Relaxed structures: Fm-3m NiSi2(110) on P63mc ZnO(11-20)

3 cells of NiSi2(110) on 2 of ZnO(11-20), with [001] along [0001]; the film is strained by −1.8% and −3.2% in the plane and +2.4% along its normal. The learned potential PET-MAD placed the film on the substrate, for up to three pairs of terminations. DFT then relaxed up to 6 Å on each side of the interface, with the rest of the substrate held and the rest of the film rigid, and the same atoms of each slab alone.

The interface (21 Ni, 56 O, 42 Si and 56 Zn atoms), relaxed in r2SCAN+rVV10:
175
Lattice="5.2019 0 0 0 11.1961 0 0 0 48" pbc="T T F"
O 3.242 0.98 6.674
O 0.642 4.628 6.676
O 3.242 6.578 6.674
O 0.642 10.227 6.676
Zn 5.065 0.711 6.919
Zn 2.465 4.895 6.922
Zn 5.065 6.309 6.919
Zn 2.465 10.493 6.922
Zn 2.601 1.911 8.244
Zn 0 3.692 8.243
Zn 2.601 7.509 8.244
Zn 0 9.29 8.243
O 0.631 1.843 8.295
O 3.232 3.761 8.294
O 0.631 7.442 8.295
O 3.232 9.359 8.294
O 3.218 0.95 9.892
Zn 5.193 0.916 9.925
O 0.618 4.651 9.893
Zn 2.592 4.683 9.927
O 3.218 6.548 9.892
Zn 5.193 6.514 9.925
O 0.618 10.249 9.893
Zn 2.592 10.281 9.927
O 0.627 1.866 11.514
Zn 2.603 1.866 11.514
Zn 0.002 3.732 11.514
O 3.228 3.732 11.514
O 0.627 7.464 11.514
Zn 2.603 7.464 11.514
Zn 0.002 9.33 11.514
O 3.228 9.33 11.514
Zn 0.002 0.933 13.13
O 3.228 0.933 13.13
O 0.627 4.665 13.13
Zn 2.603 4.665 13.13
Zn 0.002 6.531 13.13
O 3.228 6.531 13.13
O 0.627 10.263 13.13
Zn 2.603 10.263 13.13
O 0.627 1.866 14.746
Zn 2.603 1.866 14.746
Zn 0.002 3.732 14.746
O 3.228 3.732 14.746
O 0.627 7.464 14.746
Zn 2.603 7.464 14.746
Zn 0.002 9.33 14.746
O 3.228 9.33 14.746
Zn 0.002 0.933 16.363
O 3.228 0.933 16.363
O 0.627 4.665 16.363
Zn 2.603 4.665 16.363
Zn 0.002 6.531 16.363
O 3.228 6.531 16.363
O 0.627 10.263 16.363
Zn 2.603 10.263 16.363
O 0.627 1.866 17.979
Zn 2.603 1.866 17.979
Zn 0.002 3.732 17.979
O 3.228 3.732 17.979
O 0.627 7.464 17.979
Zn 2.603 7.464 17.979
Zn 0.002 9.33 17.979
O 3.228 9.33 17.979
Zn 0.002 0.933 19.595
O 3.228 0.933 19.595
O 0.627 4.665 19.595
Zn 2.603 4.665 19.595
Zn 0.002 6.531 19.595
O 3.228 6.531 19.595
O 0.627 10.263 19.595
Zn 2.603 10.263 19.595
O 0.627 1.866 21.211
Zn 2.603 1.866 21.211
Zn 0.002 3.732 21.211
O 3.228 3.732 21.211
O 0.627 7.464 21.211
Zn 2.603 7.464 21.211
Zn 0.002 9.33 21.211
O 3.228 9.33 21.211
O 3.223 0.942 22.834
Zn 5.199 0.95 22.83
Zn 2.591 4.633 22.846
O 3.217 6.497 22.819
Zn 5.187 6.5 22.776
O 0.625 10.284 22.822
Zn 2.594 10.276 22.789
O 0.613 4.638 22.853
Zn 2.566 1.919 24.393
Zn 2.558 7.413 24.405
O 0.594 7.487 24.386
O 3.22 9.269 24.381
Zn 5.186 9.353 24.409
O 0.602 1.84 24.495
Zn 5.165 3.692 24.451
O 3.193 3.768 24.537
O 3.232 0.91 25.945
Zn 5.097 6.475 25.864
Zn 2.587 10.268 25.893
O 0.609 4.671 26.022
O 3.137 6.503 26.078
O 0.631 10.283 26.05
Zn 5.186 0.977 26.157
Zn 2.569 4.587 26.235
O 0.496 7.287 27.547
O 3.342 9.484 27.549
Zn 2.554 1.413 27.621
Zn 2.641 7.552 27.623
O 0.506 2.106 27.723
Zn 0.18 9.273 27.65
O 3.349 3.487 27.803
Zn 0.049 4.238 27.811
Si 0.349 6.581 29.167
Si 3.195 10.112 29.208
Si 0.623 2.488 29.426
Si 3.06 2.982 29.463
Ni 1.552 4.682 29.704
Si 3.144 6.45 29.733
Ni 2.061 0.8 29.796
Ni 1.81 8.34 29.819
Si 0.523 10.253 29.783
Ni 4.422 2.755 31.381
Si 0.6 0.882 31.534
Si 3.019 4.621 31.481
Si 0.514 8.322 31.617
Si 3.106 8.356 31.618
Si 3.155 0.865 31.698
Si 0.499 4.642 31.657
Ni 4.366 6.464 31.724
Ni 4.453 10.213 31.724
Si 3.176 2.736 33.459
Si 0.46 2.77 33.457
Si 0.5 6.462 33.545
Ni 1.79 0.909 33.591
Ni 1.844 4.587 33.576
Si 3.122 6.484 33.585
Ni 1.813 8.343 33.6
Si 0.508 10.204 33.583
Si 3.127 10.219 33.552
Si 0.538 0.88 35.502
Si 3.093 0.881 35.502
Ni 4.417 2.746 35.501
Si 0.538 4.612 35.502
Si 3.093 4.613 35.502
Ni 4.417 6.478 35.501
Si 0.538 8.345 35.502
Si 3.093 8.345 35.502
Ni 4.417 10.21 35.501
Ni 1.815 0.882 37.417
Si 0.507 2.749 37.417
Si 3.123 2.748 37.416
Ni 1.815 4.614 37.417
Si 0.507 6.481 37.417
Si 3.123 6.48 37.416
Ni 1.815 8.346 37.417
Si 0.507 10.213 37.417
Si 3.123 10.213 37.416
Ni 4.414 2.75 39.252
Ni 4.414 6.482 39.252
Ni 4.414 10.214 39.252
Si 0.528 0.885 39.404
Si 3.098 0.886 39.405
Si 0.528 4.617 39.404
Si 3.098 4.618 39.405
Si 0.528 8.349 39.404
Si 3.098 8.35 39.405
Ni 1.811 0.893 41.232
Ni 1.811 4.626 41.232
Ni 1.811 8.358 41.232
Si 0.424 2.758 41.344
Si 3.195 2.757 41.339
Si 0.424 6.49 41.344
Si 3.195 6.489 41.339
Si 0.424 10.222 41.344
Si 3.195 10.222 41.339

The strained slab of Fm-3m NiSi2(110) alone (21 Ni and 42 Si atoms), relaxed in r2SCAN+rVV10:
63
Lattice="5.2019 0 0 0 11.1961 0 0 0 25.6" pbc="T T F"
Si 0.434 2.732 6.93
Si 3.207 2.732 6.93
Si 0.434 6.464 6.93
Si 3.207 6.464 6.93
Si 0.434 10.196 6.93
Si 3.207 10.196 6.93
Ni 1.821 0.866 7.009
Ni 1.821 4.598 7.009
Ni 1.821 8.33 7.009
Si 0.547 0.866 8.854
Si 3.094 0.866 8.854
Si 0.547 4.598 8.854
Si 3.094 4.598 8.854
Si 0.547 8.33 8.854
Si 3.094 8.33 8.854
Ni 4.422 2.732 9
Ni 4.422 6.464 9
Ni 4.422 10.196 9
Ni 1.821 0.865 10.859
Si 0.5 2.731 10.864
Si 3.142 2.731 10.864
Ni 1.821 4.597 10.859
Si 0.5 6.463 10.864
Si 3.142 6.463 10.864
Ni 1.821 8.329 10.859
Si 0.5 10.195 10.864
Si 3.142 10.195 10.864
Si 0.543 0.863 12.802
Si 3.099 0.864 12.802
Ni 4.423 2.729 12.801
Si 0.543 4.596 12.802
Si 3.099 4.596 12.802
Ni 4.423 6.461 12.801
Si 0.543 8.328 12.802
Si 3.099 8.328 12.802
Ni 4.423 10.193 12.801
Ni 1.821 0.865 14.718
Si 0.512 2.732 14.717
Si 3.128 2.732 14.716
Ni 1.821 4.597 14.718
Si 0.512 6.464 14.717
Si 3.128 6.463 14.716
Ni 1.821 8.329 14.718
Si 0.512 10.196 14.717
Si 3.128 10.195 14.716
Ni 4.42 2.733 16.552
Ni 4.42 6.465 16.552
Ni 4.42 10.197 16.552
Si 0.533 0.868 16.704
Si 3.103 0.869 16.705
Si 0.533 4.6 16.704
Si 3.103 4.601 16.705
Si 0.533 8.332 16.704
Si 3.103 8.333 16.705
Ni 1.816 0.876 18.533
Ni 1.816 4.609 18.533
Ni 1.816 8.341 18.533
Si 0.429 2.741 18.645
Si 3.2 2.74 18.64
Si 0.429 6.473 18.645
Si 3.2 6.472 18.64
Si 0.429 10.205 18.645
Si 3.2 10.204 18.64
